Relaxed structures: ZnO/Mg0.125Cd0.1875Zn0.6875O on ZnO(0001)

Each layer is strained to the substrate's lattice, and an alloy is one quasirandom cell.

A superlattice of the two layers (Cd4Mg2O48Zn42), relaxed in r2SCAN:
96
Lattice="6.456 0 0 -3.228 5.5911 0 0 0 31.9089" pbc="T T T"
O 1.585 0.918 0.595
O 4.802 0.932 0.649
O -0.05 3.7 0.619
O 3.207 3.697 0.66
Zn 1.572 4.638 1.243
Zn -0.025 1.844 1.276
Zn 3.182 1.838 1.306
Zn -1.642 4.652 1.277
O -0.025 1.848 3.245
O 1.58 4.647 3.225
O -1.643 4.653 3.245
O 3.191 1.848 3.266
Zn 1.579 0.917 3.915
Zn 4.814 0.914 3.883
Zn -0.029 3.715 3.882
Zn 3.193 3.722 3.881
O 1.586 0.924 5.879
O 4.816 0.925 5.854
O -0.027 3.721 5.853
O 3.2 3.723 5.853
Zn -0.032 1.861 6.506
Zn 3.205 1.861 6.503
Zn -1.641 4.647 6.507
Zn 1.586 4.653 6.504
O -0.016 1.866 8.476
O 3.218 1.866 8.474
O -1.626 4.656 8.477
O 1.602 4.659 8.475
Zn 1.602 0.933 9.113
Zn 4.829 0.931 9.125
Zn -0.011 3.729 9.126
Zn 3.215 3.728 9.126
O 1.625 0.933 11.081
O 4.854 0.931 11.097
O 0.015 3.73 11.098
O 3.24 3.728 11.099
Zn 0.018 1.862 11.738
Zn 3.235 1.859 11.739
Zn -1.599 4.667 11.737
Zn 1.628 4.661 11.752
O 0.038 1.854 13.706
O 3.236 1.85 13.707
O -1.589 4.672 13.706
O 1.637 4.66 13.732
Zn 4.866 0.948 14.349
Zn 3.262 3.718 14.336
Zn 1.635 0.927 14.403
Zn 0.012 3.717 14.353
O 4.872 1.051 16.304
O -0.073 3.668 16.307
O 3.365 3.662 16.288
O 1.637 0.929 16.393
Zn 0.024 1.868 17.041
Zn 3.258 1.866 17.025
Zn -1.589 4.65 17.03
Cd 1.656 4.656 17.123
O 0.018 1.871 19.037
O 3.256 1.876 19.003
O -1.601 4.645 19.014
O 1.649 4.653 19.285
Zn 1.648 0.926 19.652
Zn 4.854 0.973 19.738
Zn -0.015 3.72 19.747
Zn 3.293 3.697 19.77
O 1.767 0.899 21.604
O 4.757 0.914 21.684
O 3.246 3.705 21.748
O 0.016 3.852 21.703
Zn -1.616 4.688 22.342
Mg 1.65 4.689 22.312
Mg 3.248 1.862 22.395
Cd 0.051 1.848 22.485
O -1.71 4.777 24.313
O 1.736 4.752 24.289
O 3.223 1.864 24.386
O 0.028 1.787 24.637
Zn 3.246 3.741 25.022
Zn 4.816 0.939 25.119
Zn 1.666 0.935 25.191
Cd 0.01 3.847 25.227
O 3.365 3.652 27.004
O 4.827 1.02 27.087
O 1.631 0.904 27.19
O -0.075 3.669 27.376
Zn 3.237 1.868 27.824
Zn -0.005 1.802 27.856
Zn -1.648 4.651 27.903
Cd 1.726 4.658 27.987
O 3.199 1.857 29.823
O -0.04 1.818 29.857
O -1.67 4.641 29.882
O 1.584 4.641 30.139
Zn 1.589 0.921 30.526
Zn -0.071 3.674 30.545
Zn 4.795 0.959 30.592
Zn 3.225 3.676 30.611

A superlattice of the two layers (Cd4Mg4O48Zn40), relaxed in r2SCAN:
96
Lattice="6.456 0 0 -3.228 5.5911 0 0 0 31.9089" pbc="T T T"
O 1.582 4.648 0.533
O 3.198 1.846 0.581
O -1.639 4.653 0.58
O -0.027 1.851 0.844
Zn 3.191 3.719 1.241
Zn 1.624 0.901 1.317
Zn 4.778 0.888 1.304
Zn -0.018 3.762 1.3
O 3.198 3.722 3.222
O 1.602 0.915 3.283
O 4.799 0.913 3.273
O -0.027 3.739 3.27
Zn -0.03 1.858 3.872
Zn 3.202 1.871 3.921
Zn -1.652 4.643 3.922
Zn 1.595 4.645 3.925
O -0.029 1.863 5.858
O 3.202 1.868 5.889
O -1.645 4.654 5.89
O 1.59 4.655 5.892
Zn 1.581 0.935 6.52
Zn 4.819 0.935 6.526
Zn -0.028 3.719 6.528
Zn 3.201 3.726 6.548
O 1.587 0.938 8.494
O 4.819 0.938 8.498
O -0.025 3.731 8.499
O 3.203 3.732 8.516
Zn 3.202 1.863 9.149
Zn -1.635 4.669 9.149
Zn -0.024 1.87 9.151
Zn 1.585 4.668 9.15
O -0.006 1.875 11.119
O 3.221 1.869 11.119
O -1.616 4.673 11.118
O 1.602 4.673 11.118
Zn 3.221 3.739 11.743
Zn 1.605 0.944 11.77
Zn 4.838 0.944 11.769
Zn -0.007 3.737 11.771
O 1.623 0.944 13.739
O 4.862 0.944 13.737
O 0.015 3.736 13.739
O 3.241 3.74 13.71
Zn 0.015 1.877 14.398
Zn 3.244 1.882 14.36
Zn -1.606 4.665 14.367
Zn 1.635 4.667 14.373
O 3.254 1.887 16.324
O -1.604 4.659 16.336
O 1.651 4.663 16.344
O 0.022 1.879 16.371
Zn 1.65 0.935 16.966
Zn 4.852 0.94 16.983
Zn 3.255 3.729 17.023
Zn 0.021 3.755 16.986
O 1.771 0.902 18.912
O 4.764 0.893 18.935
O 0.047 3.872 18.946
O 3.243 3.716 19.007
Mg 3.266 1.866 19.65
Zn -1.601 4.68 19.601
Mg 1.663 4.692 19.619
Cd 0.04 1.869 19.73
O 3.244 1.856 21.646
O 1.747 4.745 21.583
O -1.688 4.76 21.577
O 0.043 1.779 21.888
Zn 3.265 3.73 22.289
Zn 1.682 0.926 22.444
Zn 4.834 0.939 22.393
Cd 0.022 3.831 22.511
O 3.381 3.638 24.266
O 1.644 0.897 24.45
O 4.847 1.011 24.362
O -0.058 3.66 24.66
Zn 0.013 1.794 25.137
Zn 3.251 1.858 25.09
Zn -1.64 4.643 25.164
Cd 1.751 4.647 25.259
O -0.022 1.811 27.147
O 3.215 1.86 27.087
O -1.672 4.625 27.142
O 1.612 4.626 27.41
Zn 1.617 0.901 27.785
Zn -0.062 3.682 27.805
Zn 4.802 0.946 27.858
Zn 3.244 3.666 27.92
O 1.726 0.861 29.746
O 4.709 0.876 29.808
O -0.035 3.818 29.771
O 3.2 3.688 29.895
Mg 1.58 4.649 30.443
Mg 3.21 1.839 30.519
Zn -1.641 4.644 30.491
Cd 0 1.833 30.587
